Relaxed point defects in CdCuAgGeS4 (I-4)

Each is one defect in a periodic cell, named by the atoms that it adds and removes. Nearby atoms may have rearranged, and its site needn't be the most stable one. Unless it was free, the lattice is the bulk crystal's, which may come from another functional.

One S vacancy (Ag6Cd6Cu6Ge6S23, charge +2), relaxed in r2SCAN:
47
Lattice="2.8456 -8.5368 -5.2621 2.8456 8.5368 -5.2621 8.5368 -2.8456 5.2621" pbc="T T T"
Ge 8.538 -0.022 -7.907
Ag 5.697 -2.79 -7.84
S 4.245 -4.479 -6.603
S 4.253 1.204 -6.642
S 7.218 -1.228 -6.547
Cu 5.375 -0.437 -5.652
Cu 5.578 -5.654 -5.192
Cd 8.556 -2.88 -5.159
Cu 5.628 5.645 -5.21
S 12.598 -4.267 -3.958
S 10.27 -1.465 -3.984
S 4.491 -7.165 -3.925
S 6.825 -4.223 -3.888
S 4.427 -1.363 -3.905
S 4.481 4.233 -3.899
Ge 11.411 -2.872 -2.671
Ge 5.63 -2.774 -2.651
Ag 2.893 -5.672 -2.627
Ag 8.538 -5.705 -2.602
Ag 8.501 5.694 -2.595
Ag 2.782 0.069 -2.544
Ge 5.562 2.896 -2.493
Ag 8.859 -0.305 -2.291
S 10.012 -9.729 -1.366
S 9.968 -3.991 -1.363
S 9.955 1.697 -1.357
S 7.146 -7.452 -1.33
S 4.285 -3.997 -1.298
S 1.412 -1.702 -1.335
S 7.013 -1.597 -1.326
S 7.082 4.015 -1.321
S 4.201 1.699 -1.213
Cd 6.152 -5.4 -0.422
Cu 8.641 -8.565 0.014
Cd 11.353 -5.656 -0.03
Cu 8.521 -2.776 -0.05
Cd 11.363 0.008 -0.024
Cu 8.517 2.882 -0.004
Cd 5.657 0.033 0.087
S 9.746 -7.089 1.318
S 4.006 -1.42 1.327
S 9.726 -1.382 1.31
S 7.368 1.417 1.326
S 7.396 -4.214 1.368
Ge 8.552 -5.701 2.6
Ge 8.548 0.011 2.608
Cd 8.545 -2.863 5.206

One S vacancy (Ag6Cd6Cu6Ge6S23, charge -2), relaxed in r2SCAN:
47
Lattice="2.8456 -8.5368 -5.2621 2.8456 8.5368 -5.2621 8.5368 -2.8456 5.2621" pbc="T T T"
Ag 5.848 -3.05 -7.967
Ag 5.704 2.922 -7.778
S 7.206 -1.286 -6.681
S 4.209 -4.477 -6.564
S 4.313 1.184 -6.485
Cu 6.001 0.109 -5.313
Cu 5.651 5.624 -5.306
Cd 2.883 -2.743 -5.216
Cu 11.412 -0.039 -5.247
Cd 7.961 2.103 -5.249
Cu 5.576 -5.634 -5.139
Cd 8.627 -2.696 -5.088
S 4.638 -1.342 -3.967
S 4.483 -7.19 -3.852
S 6.871 -4.181 -3.916
S 4.662 4.065 -3.947
S 12.658 -4.264 -3.849
S 10.262 -1.314 -3.732
Ag 7.447 0.495 -3.115
Ge 5.778 -8.617 -2.672
Ag 8.615 5.54 -2.671
Ag 8.567 -5.645 -2.632
Ge 5.707 -2.801 -2.592
Ge 11.472 -2.803 -2.598
Ag 2.92 0.067 -2.604
Ge 5.928 2.614 -2.471
S 7.173 -7.409 -1.418
S 1.405 -1.688 -1.407
S 7.143 -1.5 -1.429
S 9.918 1.659 -1.448
S 10.004 -9.771 -1.346
S 4.416 -4.029 -1.255
S 10.018 -3.971 -1.323
S 4.186 1.717 -1.156
S 7.091 4.187 -1.147
Cu 8.46 -2.81 -0.005
Cd 0.049 -0.047 -0.009
Cd 5.654 0.046 0.021
Cd 11.375 0.113 -0.029
Cu 8.6 2.915 -0.015
S 7.266 -4.439 1.119
S 9.769 -7.064 1.31
S 4.062 -1.485 1.275
S 9.731 -1.378 1.315
S 7.406 1.414 1.317
Ge 8.47 -5.668 2.539
Ge 8.541 -0.002 2.636

One S vacancy (Ag6Cd6Cu6Ge6S23, charge +1, atomic moments summing to 0.8 μB), relaxed in r2SCAN:
47
Lattice="2.8456 -8.5368 -5.2621 2.8456 8.5368 -5.2621 8.5368 -2.8456 5.2621" pbc="T T T"
Ge 8.528 -0.016 -7.905
Ag 5.729 -2.806 -7.821
S 4.228 -4.485 -6.593
S 4.225 1.208 -6.619
S 7.219 -1.198 -6.517
Cu 5.361 -0.434 -5.636
Cu 5.615 -5.663 -5.227
Cd 8.565 -2.94 -5.227
Cd 2.866 2.916 -5.228
Cu 5.617 5.647 -5.204
S 10.229 -1.476 -3.979
S 4.487 -7.147 -3.915
S 12.598 -4.27 -3.926
S 6.816 -4.221 -3.891
S 4.408 -1.373 -3.894
S 4.506 4.236 -3.857
Ge 11.402 -2.859 -2.668
Ge 5.784 2.671 -2.728
Ag 2.872 -5.659 -2.612
Ag 8.537 -5.698 -2.614
Ge 5.636 -2.773 -2.648
Ag 8.472 5.668 -2.569
Ag 2.806 0.118 -2.509
Ag 8.835 -0.282 -2.292
S 10.006 -9.742 -1.361
S 9.957 -3.983 -1.358
S 7.142 -7.439 -1.329
S 4.284 -3.991 -1.291
S 1.412 -1.682 -1.342
S 6.998 -1.586 -1.308
S 4.258 1.739 -1.26
S 9.959 1.702 -1.346
S 7.065 3.997 -1.336
Cd 6.124 -5.415 -0.393
Cu 8.62 -8.586 0.012
Cd 11.34 -5.659 -0.029
Cu 8.519 -2.757 -0.043
Cu 8.509 2.888 -0.007
Cd 5.606 0.08 0.053
S 9.725 -7.093 1.316
S 4 -1.414 1.333
S 9.732 -1.364 1.308
S 7.366 1.414 1.319
S 7.396 -4.211 1.368
Ge 8.548 -5.694 2.612
Ge 8.535 0.009 2.61
Cd 8.542 -2.867 5.231

One S vacancy (Ag6Cd6Cu6Ge6S23, charge -1, atomic moments summing to 0.7 μB), relaxed in r2SCAN:
47
Lattice="2.8456 -8.5368 -5.2621 2.8456 8.5368 -5.2621 8.5368 -2.8456 5.2621" pbc="T T T"
Ag 5.835 -2.927 -7.911
S 4.238 -4.489 -6.584
S 7.258 -1.246 -6.563
S 4.293 1.178 -6.549
Cu 5.617 -0.294 -5.416
Cu 5.701 5.644 -5.253
Cu 5.605 -5.658 -5.166
Cu 11.41 -0.049 -5.238
Cd 8.677 -2.847 -5.142
Cd 8.372 2.48 -5.005
S 12.627 -4.274 -3.893
S 6.872 -4.205 -3.922
S 4.482 -1.435 -3.875
S 4.605 4.127 -3.934
S 4.489 -7.156 -3.842
S 10.222 -1.361 -3.794
Ag 7.38 0.58 -3.282
Ge 5.767 -8.545 -2.618
Ag 8.565 -5.665 -2.639
Ge 5.72 -2.834 -2.58
Ge 11.438 -2.826 -2.637
Ge 5.835 2.61 -2.627
Ag 8.603 5.581 -2.629
Ag 2.892 -5.579 -2.506
Ag 2.851 0.109 -2.546
S 7.15 -1.463 -1.506
S 9.941 1.632 -1.479
S 10.016 -9.751 -1.328
S 7.166 -7.361 -1.344
S 10.005 -3.977 -1.334
S 1.434 -1.684 -1.344
S 7.091 4.033 -1.286
S 4.449 -4.044 -1.187
S 4.241 1.709 -1.183
Cu 8.49 -2.731 -0.08
Cu 8.61 2.84 -0.054
Cd 11.366 -5.663 -0.012
Cd 0.048 -0.03 0.013
Cd 5.677 0.011 0.021
Cd 11.376 0.092 -0.049
S 7.377 -4.334 1.201
S 9.763 -7.086 1.337
S 4.06 -1.435 1.346
S 9.736 -1.368 1.304
S 7.398 1.409 1.314
Ge 8.531 -5.67 2.596
Ge 8.546 0.001 2.628

One Ag vacancy (Ag5Cd6Cu6Ge6S24, charge -1), loosely relaxed in r2SCAN:
47
Lattice="2.8456 -8.5368 -5.2621 2.8456 8.5368 -5.2621 8.5368 -2.8456 5.2621" pbc="T T T"
Cd 5.72 0.053 -10.427
Ag 5.685 -2.854 -7.894
S 4.304 1.225 -6.71
S 4.246 -4.513 -6.562
S 7.158 -1.188 -6.609
Cd 2.896 2.816 -5.357
Cd 8.539 -2.845 -5.266
Cu 5.668 0.037 -5.33
Cu 5.686 -5.724 -5.215
Cd 2.815 -2.899 -5.163
Cu 11.4 0.035 -5.197
S 4.537 -1.427 -3.968
S 6.873 1.459 -3.965
S 4.51 4.244 -3.966
S 12.545 -4.253 -3.937
S 6.881 -4.226 -3.932
S 10.209 -1.482 -3.93
S 4.483 -7.072 -3.828
Ge 5.689 -8.523 -2.667
Ag 8.562 0.025 -2.655
Ge 5.683 2.844 -2.661
Ag 8.512 -5.699 -2.602
Ge 11.401 -2.855 -2.594
Ge 5.67 -2.843 -2.626
Ag 2.841 -0.025 -2.632
S 4.23 -4.055 -1.459
S 7.105 -1.654 -1.352
S 9.999 -9.702 -1.299
S 7.084 -7.386 -1.303
S 9.994 -4.054 -1.302
S 1.349 -1.64 -1.311
S 4.292 1.669 -1.333
S 9.978 1.685 -1.323
S 7.076 4.022 -1.346
Cd 5.638 -5.647 -0.101
Cu 2.869 -2.864 -0.064
Cu 8.538 -2.844 0.005
Cd 5.693 -0.01 -0.009
Cu 8.507 2.843 0.002
S 7.325 -4.299 1.309
S 4.029 -1.418 1.312
S 9.734 -1.375 1.314
S 7.347 1.388 1.344
S 9.755 -7.147 1.456
Ge 8.535 -5.698 2.602
Ag 5.713 -2.824 2.641
Ge 8.55 0 2.644

One Cd vacancy (Ag6Cd5Cu6Ge6S24, charge -2), relaxed in r2SCAN:
47
Lattice="2.8456 -8.5368 -5.2621 2.8456 8.5368 -5.2621 8.5368 -2.8456 5.2621" pbc="T T T"
Ag 5.607 -2.739 -8.009
S 4.273 -4.48 -6.637
S 7.147 -1.182 -6.613
S 4.205 1.182 -6.604
Cd 8.558 -2.827 -5.294
Cu 5.66 -0.018 -5.295
Cu 5.625 -5.739 -5.222
S 4.448 -7.306 -4.088
S 12.625 -4.092 -4.084
S 6.866 -4.24 -3.961
S 6.857 1.44 -3.962
S 4.523 4.25 -3.952
S 4.487 -1.445 -3.916
S 10.199 -1.441 -3.937
Ge 5.655 -8.505 -2.711
Ag 2.933 -5.815 -2.745
Ge 11.419 -2.904 -2.705
Ag 8.543 -5.708 -2.625
Ge 5.681 -2.858 -2.64
Ag 8.538 0 -2.632
Ge 5.677 2.839 -2.644
Ag 2.736 -0.082 -2.517
S 4.281 -4.051 -1.353
S 7.088 -7.393 -1.337
S 9.998 -4.029 -1.331
S 7.077 -1.682 -1.32
S 4.278 1.662 -1.33
S 9.972 1.671 -1.337
S 7.092 4.016 -1.35
S 10.153 -9.776 -1.187
S 1.257 -1.601 -1.184
Cu 8.603 -8.578 -0.054
Cu 2.819 -2.79 -0.06
Cd 5.721 -5.699 -0.012
Cd 11.379 -5.73 -0.003
Cu 8.548 -2.854 0.025
Cd 5.668 -0.006 0.03
Cd 11.362 0.007 -0.005
Cu 8.568 2.906 0.051
S 7.367 -4.321 1.342
S 9.717 -1.384 1.343
S 7.374 1.387 1.314
S 9.719 -7.105 1.351
S 4.059 -1.443 1.366
Ge 8.605 -5.664 2.696
Ge 8.493 -0.035 2.691
Ag 5.824 -2.769 2.754

One Cd vacancy (Ag6Cd5Cu6Ge6S24, charge -1, atomic moments summing to 0.9 μB), relaxed in r2SCAN:
47
Lattice="2.8456 -8.5368 -5.2621 2.8456 8.5368 -5.2621 8.5368 -2.8456 5.2621" pbc="T T T"
Ag 5.607 -2.753 -7.998
S 4.27 -4.482 -6.625
S 7.143 -1.184 -6.619
S 4.211 1.188 -6.602
Cd 2.841 -2.87 -5.254
Cd 8.549 -2.83 -5.287
Cu 5.66 -0.02 -5.3
Cu 5.622 -5.733 -5.223
S 4.461 -7.313 -4.096
S 12.638 -4.096 -4.063
S 6.864 -4.238 -3.957
S 6.863 1.43 -3.96
S 10.209 -1.451 -3.941
S 4.492 -1.441 -3.914
S 4.526 4.255 -3.941
Ag 2.938 -5.831 -2.753
Ge 5.659 -8.503 -2.699
Ge 11.419 -2.901 -2.684
Ag 8.531 -5.705 -2.635
Ge 5.683 -2.854 -2.635
Ag 8.545 -0.011 -2.631
Ge 5.681 2.823 -2.647
Ag 2.736 -0.091 -2.525
S 4.279 -4.059 -1.359
S 7.092 -7.381 -1.331
S 9.993 -4.034 -1.334
S 7.081 -1.681 -1.313
S 4.273 1.665 -1.335
S 9.971 1.672 -1.334
S 7.095 4.011 -1.348
S 10.101 -9.767 -1.233
S 1.261 -1.602 -1.182
Cu 8.594 -8.575 -0.056
Cu 2.821 -2.795 -0.071
Cd 5.72 -5.69 0.01
Cu 8.554 -2.853 0.024
Cd 5.675 0.003 0.017
Cd 11.367 0.01 -0.002
Cu 8.57 2.928 0.063
S 9.724 -1.385 1.346
S 7.375 1.401 1.316
S 9.728 -7.109 1.356
S 7.382 -4.313 1.355
S 4.051 -1.438 1.353
Ge 8.605 -5.675 2.697
Ag 5.777 -2.779 2.712
Ge 8.509 -0.031 2.681

One Ge vacancy (Ag6Cd6Cu6Ge5S24, charge -4), loosely relaxed in r2SCAN:
47
Lattice="2.8456 -8.5368 -5.2621 2.8456 8.5368 -5.2621 8.5368 -2.8456 5.2621" pbc="T T T"
Cd 5.695 -0.025 -10.502
Ag 5.802 -2.98 -8.083
Ge 8.548 -0.058 -7.888
Ag 5.641 2.867 -7.724
S 4.23 -4.524 -6.57
S 7.182 -1.265 -6.603
S 4.22 1.134 -6.479
Cd 8.671 -3.024 -5.423
Cd 2.859 -2.842 -5.258
Cu 11.343 -0.008 -5.274
Cu 5.544 5.773 -5.27
Cu 5.679 -5.808 -5.231
Cu 5.839 -0.021 -5.246
Cd 8.354 2.714 -5.125
Cd 2.967 3.019 -5.127
S 6.835 -4.232 -3.967
S 4.518 -1.452 -3.948
S 10.197 -1.479 -3.926
S 6.768 1.437 -3.86
S 4.654 4.237 -3.936
S 4.441 -7.152 -3.828
S 12.61 -4.254 -3.845
Ag 8.463 0.014 -2.858
Ag 8.539 -5.687 -2.72
Ge 11.327 2.846 -2.652
Ge 5.69 -2.853 -2.623
Ge 11.407 -2.821 -2.6
Ag 2.956 0.124 -2.48
Ag 8.501 5.622 -2.436
S 1.373 -1.582 -1.453
S 7.079 -7.329 -1.359
S 9.974 1.647 -1.357
S 4.291 1.809 -1.366
S 7.109 3.919 -1.405
S 9.996 -9.722 -1.334
S 4.293 -3.968 -1.274
S 9.97 -4.028 -1.328
S 7.056 -1.637 -1.313
Cd 5.555 0.159 -0.156
Cu 8.505 -2.814 0.003
Cu 8.555 2.952 -0.026
S 9.717 -7.103 1.332
S 7.333 -4.331 1.254
S 4.054 -1.388 1.306
S 9.726 -1.36 1.291
S 7.396 1.404 1.274
Ge 8.54 0.016 2.602

One Ge vacancy (Ag6Cd6Cu6Ge5S24, charge -3, atomic moments summing to 0.8 μB), relaxed in r2SCAN:
47
Lattice="2.8456 -8.5368 -5.2621 2.8456 8.5368 -5.2621 8.5368 -2.8456 5.2621" pbc="T T T"
Cd 5.691 -0.007 -10.516
Ag 5.797 -2.977 -8.026
Ge 8.546 -0.035 -7.883
Ag 5.649 2.865 -7.746
S 4.235 -4.521 -6.573
S 7.185 -1.266 -6.596
S 4.222 1.121 -6.514
Cd 8.678 -3.029 -5.393
Cd 2.85 -2.839 -5.261
Cu 5.835 -0.033 -5.254
Cu 11.345 -0.008 -5.274
Cu 5.673 -5.81 -5.245
Cu 5.59 5.762 -5.248
Cd 8.37 2.752 -5.129
Cd 2.967 2.963 -5.146
S 6.834 -4.238 -3.97
S 4.639 4.246 -3.952
S 12.61 -4.258 -3.868
S 4.507 -1.451 -3.937
S 10.187 -1.467 -3.919
S 6.76 1.433 -3.894
S 4.442 -7.147 -3.838
Ag 8.462 0.043 -2.803
Ag 8.533 -5.704 -2.715
Ge 5.703 -2.845 -2.632
Ge 11.39 -2.839 -2.616
Ge 11.337 2.84 -2.647
Ag 2.93 0.113 -2.477
Ag 8.49 5.641 -2.449
S 1.383 -1.612 -1.412
S 4.284 1.799 -1.375
S 7.108 3.928 -1.418
S 9.995 -9.709 -1.339
S 7.069 -7.323 -1.338
S 4.304 -3.969 -1.292
S 9.959 -4.033 -1.337
S 7.061 -1.629 -1.318
S 9.977 1.644 -1.338
Cd 5.566 0.164 -0.159
Cu 8.503 -2.813 -0.002
Cu 8.546 2.945 -0.043
S 9.717 -7.104 1.333
S 7.342 -4.32 1.278
S 4.06 -1.368 1.321
S 9.731 -1.374 1.297
S 7.393 1.398 1.274
Ge 8.544 0.013 2.599

One interstitial S atom (Ag6Cd6Cu6Ge6S25, charge -2), loosely relaxed in r2SCAN:
49
Lattice="2.8456 -8.5368 -5.2621 2.8456 8.5368 -5.2621 8.5368 -2.8456 5.2621" pbc="T T T"
Ge 8.624 -0.075 -7.833
Ag 6.093 -2.79 -7.505
S 4.183 1.436 -6.539
S 7.268 -1.094 -6.347
Cd 3.198 -2.826 -5.811
S 3.671 -5.241 -5.714
Cu 5.84 -5.622 -5.337
Cu 5.578 0.15 -5.295
Cd 8.714 -2.879 -5.197
S 4.501 -1.446 -4.055
S 6.94 -4.236 -3.956
S 12.534 -3.859 -4.013
S 4.713 4.272 -3.966
S 10.135 -1.238 -3.895
S 6.888 1.451 -3.945
S 4.651 -7.249 -3.845
Ag 2.745 -5.651 -2.872
Ge 5.679 -2.84 -2.741
Ge 11.398 -2.596 -2.654
Ag 2.77 -0.134 -2.733
Ag 8.62 -5.65 -2.612
Ge 5.748 2.855 -2.633
Ag 8.397 5.5 -2.6
Ag 8.444 0.052 -2.533
S 9.749 -9.798 -1.516
S 4.253 -4.026 -1.485
S 4.208 1.664 -1.488
S 10.078 -3.939 -1.388
S 7.018 -1.696 -1.355
S 9.958 1.713 -1.385
S 7.126 -7.334 -1.326
S 1.276 -1.637 -1.324
S 7.13 3.866 -1.181
Cu 2.856 -2.798 -0.159
Cd 11.379 -11.114 -0.103
Cd 5.626 -5.69 -0.115
Cu 8.493 -2.919 -0.069
Cd 5.491 -0.058 -0.084
Cu 8.616 -8.506 -0.014
Cd 11.238 0.151 0.255
Cu 8.662 2.717 0.322
S 9.713 -6.86 1.155
S 7.246 -4.297 1.249
S 3.999 -1.513 1.34
S 9.599 -1.519 1.33
S 7.072 1.25 1.275
S 9.96 1.766 2.043
Ge 8.476 -5.679 2.537
Ge 8.547 0.041 2.661

One interstitial S atom (Ag6Cd6Cu6Ge6S25, charge -1, atomic moments summing to 0.8 μB), loosely relaxed in r2SCAN:
49
Lattice="2.8456 -8.5368 -5.2621 2.8456 8.5368 -5.2621 8.5368 -2.8456 5.2621" pbc="T T T"
Ge 8.612 -0.057 -7.849
Ag 6.078 -2.734 -7.659
S 4.194 1.358 -6.552
S 7.24 -1.097 -6.401
S 3.769 -5.106 -5.835
Cu 5.874 -5.66 -5.309
Cu 5.599 0.112 -5.283
Cd 8.683 -2.846 -5.205
S 12.528 -3.838 -4.105
S 6.926 -4.204 -3.965
S 4.5 -1.419 -3.992
S 4.659 -7.21 -3.888
S 10.15 -1.263 -3.898
S 6.906 1.43 -3.949
S 4.701 4.224 -3.93
Ag 2.821 -5.715 -2.797
Ge 5.673 -2.837 -2.708
Ge 11.389 -2.65 -2.66
Ag 2.752 -0.095 -2.687
Ag 8.523 -5.639 -2.6
Ag 8.451 0.015 -2.564
Ge 5.772 2.809 -2.621
Ag 8.465 5.524 -2.617
S 9.8 -9.754 -1.533
S 4.247 1.646 -1.455
S 4.258 -4.029 -1.447
S 10.036 -3.956 -1.401
S 9.941 1.692 -1.418
S 7.12 -7.349 -1.312
S 1.295 -1.665 -1.312
S 7.031 -1.695 -1.342
S 7.143 3.908 -1.198
Cd 11.433 -11.092 -0.163
Cd 11.472 -5.649 -0.199
Cd 5.642 -5.689 -0.092
Cu 8.513 -2.885 -0.058
Cu 2.839 -2.836 -0.103
Cd 5.509 -0.092 -0.081
Cu 8.613 -8.541 -0.033
Cd 11.263 0.115 0.185
Cu 8.588 2.755 0.308
S 7.293 -4.304 1.241
S 9.7 -6.978 1.252
S 9.617 -1.492 1.342
S 7.051 1.306 1.285
S 3.997 -1.512 1.353
S 9.938 1.81 1.877
Ge 8.479 -5.678 2.559
Ge 8.559 0.094 2.626

One interstitial Ag atom (Ag7Cd6Cu6Ge6S24, charge +1), relaxed in r2SCAN:
49
Lattice="2.8456 -8.5368 -5.2621 2.8456 8.5368 -5.2621 8.5368 -2.8456 5.2621" pbc="T T T"
Ag 5.685 2.846 -7.889
S 4.18 1.201 -6.646
S 4.107 -4.709 -6.501
S 7.199 -1.021 -6.534
Cu 5.784 -5.738 -5.301
Cd 8.562 -2.848 -5.285
Cu 5.552 0.026 -5.296
Cu 11.343 -0.005 -5.268
Cd 8.506 2.823 -5.265
S 12.388 -4.001 -4.198
S 4.623 3.946 -4.22
S 6.876 -4.238 -4.013
S 4.496 -1.498 -3.994
S 6.894 1.326 -3.97
S 4.553 -7.09 -3.927
S 10.099 -1.367 -3.934
Ag 4.186 5.8 -2.864
Ag 12.852 -5.839 -2.83
Ag 8.547 -5.626 -2.697
Ge 5.692 -2.877 -2.684
Ge 11.285 -2.769 -2.671
Ag 2.83 -0.115 -2.659
Ge 5.704 2.702 -2.689
Ge 5.772 -8.442 -2.627
Ag 8.484 -0.012 -2.554
Ge 11.346 2.802 -2.62
Ag 8.466 5.593 -2.62
S 4.309 -4.038 -1.363
S 9.974 -4.027 -1.357
S 4.257 1.584 -1.406
S 7.017 3.934 -1.354
S 9.874 -9.819 -1.306
S 7.161 -7.272 -1.346
S 1.38 -1.722 -1.316
S 7.073 -1.732 -1.343
S 9.936 1.652 -1.303
Cd 5.671 -0.056 -0.077
Cd 11.307 -5.71 0.024
Cu 8.48 -2.929 -0.008
Cu 2.904 -2.81 -0.015
Cd 11.184 -0.125 -0.032
Cd 0.129 0.059 -0.049
Cu 8.46 2.759 0.026
S 9.677 -7.127 1.342
S 7.321 -4.345 1.343
S 4.037 -1.384 1.349
S 7.293 1.313 1.328
S 9.631 -1.517 1.363
Ge 8.406 -0.143 2.638

One interstitial Cu atom (Ag6Cd6Cu7Ge6S24, charge +1), relaxed in r2SCAN:
49
Lattice="2.8456 -8.5368 -5.2621 2.8456 8.5368 -5.2621 8.5368 -2.8456 5.2621" pbc="T T T"
Ag 5.687 2.834 -7.886
S 4.165 -4.607 -6.627
S 4.176 1.203 -6.632
S 7.186 -1.01 -6.533
Cu 5.75 -5.708 -5.326
Cd 8.537 -2.853 -5.302
Cu 5.559 0.047 -5.28
Cu 11.347 0.012 -5.269
Cd 8.501 2.831 -5.27
S 4.618 3.97 -4.185
S 4.54 -7.09 -3.953
S 6.863 -4.238 -4.011
S 12.497 -4.147 -4.033
S 4.493 -1.492 -3.997
S 10.164 -1.439 -3.966
S 6.908 1.335 -3.951
Ag 4.019 5.808 -2.853
Cu 12.812 -5.866 -2.802
Ag 8.533 -5.645 -2.709
Ge 5.679 -2.875 -2.682
Ag 2.829 -0.098 -2.667
Ge 5.716 2.713 -2.671
Ge 5.757 -8.444 -2.64
Ge 11.305 -2.818 -2.635
Ag 8.54 -0.061 -2.609
Ge 11.348 2.806 -2.631
Ag 8.48 5.608 -2.608
S 4.293 -4.029 -1.356
S 9.951 -4.045 -1.351
S 7.073 -1.721 -1.36
S 4.255 1.6 -1.401
S 9.904 -9.8 -1.295
S 7.146 -7.281 -1.349
S 1.382 -1.719 -1.326
S 9.929 1.65 -1.326
S 7.037 3.94 -1.334
Cd 5.658 -0.059 -0.083
Cd 11.322 -5.711 0.002
Cu 8.469 -2.923 -0.016
Cu 2.877 -2.808 0.006
Cd 11.194 -0.093 -0.027
Cd 0.101 0.023 -0.038
Cu 8.5 2.784 0.06
S 9.691 -7.121 1.335
S 7.32 -4.337 1.338
S 9.636 -1.508 1.346
S 7.294 1.311 1.311
S 4.032 -1.389 1.353
Ge 8.419 -0.128 2.616

One interstitial Cd atom (Ag6Cd7Cu6Ge6S24, charge +2), relaxed in r2SCAN:
49
Lattice="2.8456 -8.5368 -5.2621 2.8456 8.5368 -5.2621 8.5368 -2.8456 5.2621" pbc="T T T"
Cd 5.643 -2.855 -8.317
S 4.147 -4.484 -6.757
S 7.175 -1.189 -6.765
S 4.286 1.1 -6.697
Ag 5.696 -2.84 -5.515
Cu 5.681 -5.578 -5.317
Cd 8.66 -2.887 -5.332
Cu 5.639 -0.099 -5.309
Cd 8.514 2.79 -5.275
S 12.521 -4.194 -4.164
S 4.503 -7.098 -4.055
S 4.495 4.171 -4.11
S 10.218 -1.432 -4.01
S 6.809 1.395 -4.012
S 6.939 -4.283 -3.83
S 4.416 -1.428 -3.812
Ge 5.734 -8.487 -2.811
Ag 2.852 -5.709 -2.698
Ge 11.375 -2.852 -2.723
Ag 8.501 -0.023 -2.723
Ge 5.657 2.798 -2.714
Ag 8.655 -5.837 -2.587
Ag 2.691 0.107 -2.55
Ge 5.672 -2.872 -2.529
S 9.947 -9.695 -1.472
S 7.082 4.014 -1.493
S 7.057 -7.373 -1.396
S 9.961 -4.012 -1.433
S 1.364 -1.704 -1.398
S 9.969 1.624 -1.436
S 4.235 1.72 -1.376
S 4.258 -4.086 -1.33
S 7.094 -1.651 -1.344
Cd 11.361 -0.096 -0.207
Cu 8.515 2.822 -0.179
Cu 8.529 -8.537 -0.104
Cu 8.522 -2.872 -0.067
Cu 2.832 -2.842 -0.082
Cd 5.64 0.02 -0.112
Cd 11.235 -5.653 -0.013
S 7.364 -4.331 1.233
S 4.019 -1.407 1.211
S 9.708 -1.413 1.205
S 7.341 1.415 1.157
S 9.704 -7.15 1.273
Ge 8.457 -0.032 2.421
Ge 8.519 -5.727 2.54
Ag 5.706 -2.854 2.49
Cd 8.575 -2.76 5.064

One interstitial Cd atom (Ag6Cd7Cu6Ge6S24, charge +1, atomic moments summing to 0.7 μB), relaxed in r2SCAN:
49
Lattice="2.8456 -8.5368 -5.2621 2.8456 8.5368 -5.2621 8.5368 -2.8456 5.2621" pbc="T T T"
Cd 5.665 -2.839 -8.219
S 4.114 -4.526 -6.793
S 7.204 -1.147 -6.777
S 4.283 1.105 -6.684
Ag 5.686 -2.84 -5.5
Cu 5.683 -5.55 -5.344
Cd 8.599 -2.88 -5.339
Cu 5.648 -0.116 -5.306
Cd 8.526 2.781 -5.284
S 12.533 -4.204 -4.155
S 4.518 -7.057 -4.089
S 4.486 4.178 -4.127
S 10.209 -1.451 -4.01
S 6.812 1.396 -4.015
S 6.931 -4.303 -3.791
S 4.417 -1.414 -3.758
Ge 5.772 -8.418 -2.787
Ag 2.872 -5.725 -2.688
Ge 11.392 -2.857 -2.727
Ag 8.502 -0.028 -2.724
Ge 5.648 2.811 -2.733
Ag 8.73 -5.813 -2.64
Ag 2.67 0.11 -2.561
Ge 5.672 -2.882 -2.519
S 9.864 -9.777 -1.473
S 7.057 4.007 -1.478
S 7.147 -7.291 -1.395
S 10.004 -4.024 -1.425
S 1.348 -1.695 -1.384
S 9.97 1.625 -1.439
S 4.226 1.734 -1.403
S 4.254 -4.081 -1.303
S 7.104 -1.666 -1.344
Cd 11.337 -0.101 -0.184
Cd 5.634 0.029 -0.157
Cu 8.519 2.828 -0.176
Cu 8.531 -8.541 -0.096
Cu 8.524 -2.912 -0.087
Cu 2.825 -2.813 -0.07
Cd 11.3 -5.677 -0.026
S 7.34 1.378 1.119
S 7.358 -4.333 1.244
S 4.026 -1.361 1.184
S 9.683 -1.444 1.188
S 9.725 -7.144 1.278
Ge 8.407 -0.087 2.446
Ge 8.528 -5.728 2.539
Ag 5.626 -2.88 2.459
Cd 8.565 -2.745 5.095

One interstitial Ge atom (Ag6Cd6Cu6Ge7S24, charge +2), loosely relaxed in r2SCAN:
49
Lattice="2.8456 -8.5368 -5.2621 2.8456 8.5368 -5.2621 8.5368 -2.8456 5.2621" pbc="T T T"
S 4.055 -4.476 -6.61
S 7.173 -1.047 -6.576
S 4.213 1.173 -6.619
Cu 5.65 -5.611 -5.382
Cd 2.886 -8.509 -5.261
Cd 8.536 -2.857 -5.269
Cu 5.6 -0.001 -5.27
Cu 11.317 0.049 -5.245
Cd 8.485 2.858 -5.242
S 4.781 3.892 -4.245
S 4.528 -7.068 -3.988
S 6.831 -4.223 -4.019
S 12.436 -4.15 -3.954
S 10.176 -1.446 -3.956
S 4.483 -1.452 -3.949
S 6.95 1.289 -3.938
Ag 4.278 5.813 -2.968
Ag 8.496 -5.607 -2.694
Ge 5.68 -2.855 -2.671
Ge 5.74 -8.396 -2.639
Ag 2.851 -5.698 -2.641
Ge 11.256 -2.802 -2.556
Ag 2.803 -0.093 -2.6
Ag 8.538 -0.112 -2.604
Ge 5.768 2.654 -2.648
Ge 11.327 2.818 -2.628
Ag 8.464 5.617 -2.588
S 4.295 -4.027 -1.372
S 4.227 1.649 -1.385
S 9.933 1.608 -1.35
S 9.858 -9.789 -1.25
S 7.123 -7.255 -1.328
S 9.889 -4.019 -1.302
S 1.327 -1.704 -1.289
S 7.055 -1.705 -1.324
S 7.053 3.924 -1.309
Cu 2.935 -2.739 -0.064
Cd 5.609 -0.044 -0.105
Cd 11.248 -0.148 -0.043
Cd 11.26 -5.616 0.106
Cu 8.45 -2.861 0.051
Cu 8.483 2.735 0.065
S 7.239 1.316 1.344
S 9.676 -7.115 1.365
S 7.302 -4.312 1.368
S 9.632 -1.465 1.407
S 4.023 -1.374 1.382
Ge 10.376 2.182 1.77
Ge 8.354 -0.124 2.665
